Relaxed crystal structures

Ti3Pt7 (C2/m), relaxed in r2SCAN:
{"group": "C2/m", "cell": {"a": 14.22, "b": 3.942, "c": 5.531, "beta": 102.05}, "sites": [["Ti", "2a", 0, 0, 0], ["Ti", "4i", 0.1952, 0, 0.6257], ["Pt", "2c", 0, 0, 0.5], ["Pt", "4i", 0.2014, 0, 0.1224], ["Pt", "4i", 0.395, 0, 0.6866], ["Pt", "4i", 0.4034, 0, 0.1951]]}

Pt32Be (Pm-3m), no spin, relaxed in r2SCAN:
{"group": "Pm-3m", "cell": {"a": 7.936}, "sites": [["Be", "1b", 0.5, 0.5, 0.5], ["Pt", "6f", 0.2289, 0.5, 0.5], ["Pt", "8g", 0.2502, 0.2502, 0.2502], ["Pt", "6e", 0.247, 0, 0], ["Pt", "12h", 0.2435, 0.5, 0]]}

Ti18Pt42F (C2/m), no spin, relaxed in r2SCAN:
{"group": "C2/m", "cell": {"a": 14.366, "b": 11.764, "c": 11.196, "beta": 102.36}, "sites": [["F", "2b", 0, 0.5, 0], ["Ti", "2a", 0, 0, 0], ["Ti", "4g", 0, 0.3258, 0], ["Ti", "2c", 0, 0, 0.5], ["Ti", "4h", 0, 0.3351, 0.5], ["Ti", "4i", 0.1936, 0, 0.3136], ["Ti", "8j", 0.1961, 0.3314, 0.3165], ["Ti", "4i", 0.1923, 0, 0.8126], ["Ti", "8j", 0.1979, 0.3311, 0.8121], ["Pt", "4i", 0.0005, 0, 0.2503], ["Pt", "8j", -0.0005, 0.3365, 0.2482], ["Pt", "4i", 0.1915, 0, 0.0623], ["Pt", "8j", 0.2001, 0.3352, 0.0578], ["Pt", "4i", 0.1996, 0, 0.556], ["Pt", "8j", 0.2026, 0.3335, 0.5612], ["Pt", "4i", 0.3961, 0, 0.3508], ["Pt", "8j", 0.3943, 0.3335, 0.3433], ["Pt", "4i", 0.3727, 0, 0.8188], ["Pt", "8j", 0.3971, 0.3288, 0.8431], ["Pt", "4i", 0.383, 0, 0.1126], ["Pt", "8j", 0.4032, 0.3317, 0.0989], ["Pt", "4i", 0.4042, 0, 0.5942], ["Pt", "8j", 0.405, 0.332, 0.5975]]}

Ti18Pt42O (C2/m), no spin, relaxed in r2SCAN:
{"group": "C2/m", "cell": {"a": 14.179, "b": 11.953, "c": 11.173, "beta": 102.24}, "sites": [["O", "2b", 0, 0.5, 0], ["Pt", "2a", 0, 0, 0], ["Pt", "4g", 0, 0.3125, 0], ["Pt", "2c", 0, 0, 0.5], ["Pt", "4h", 0, 0.3325, 0.5], ["Ti", "4i", 0.197, 0, 0.066], ["Ti", "8j", 0.1916, 0.3352, 0.062], ["Ti", "4i", 0.1958, 0, 0.5623], ["Ti", "8j", 0.1946, 0.3326, 0.5639], ["Ti", "4i", -0.0015, 0, 0.2508], ["Ti", "8j", -0.0019, 0.3293, 0.2476], ["Pt", "4i", 0.2008, 0, 0.3125], ["Pt", "8j", 0.201, 0.3323, 0.3142], ["Pt", "4i", 0.2076, 0, 0.8078], ["Pt", "8j", 0.2032, 0.3262, 0.8083], ["Pt", "4i", 0.3817, 0, 0.103], ["Pt", "8j", 0.3915, 0.34, 0.0932], ["Pt", "4i", 0.3909, 0, 0.5834], ["Pt", "8j", 0.394, 0.3341, 0.5911], ["Pt", "4i", 0.4028, 0, 0.3482], ["Pt", "8j", 0.4033, 0.335, 0.3482], ["Pt", "4i", 0.4083, 0, 0.8224], ["Pt", "8j", 0.4033, 0.3385, 0.8435]]}

Pt32O (Pm-3m), no spin, relaxed in r2SCAN:
{"group": "Pm-3m", "cell": {"a": 7.945}, "sites": [["O", "1b", 0.5, 0.5, 0.5], ["Pt", "6f", 0.2253, 0.5, 0.5], ["Pt", "8g", 0.252, 0.252, 0.252], ["Pt", "6e", 0.2457, 0, 0], ["Pt", "12h", 0.2422, 0.5, 0]]}
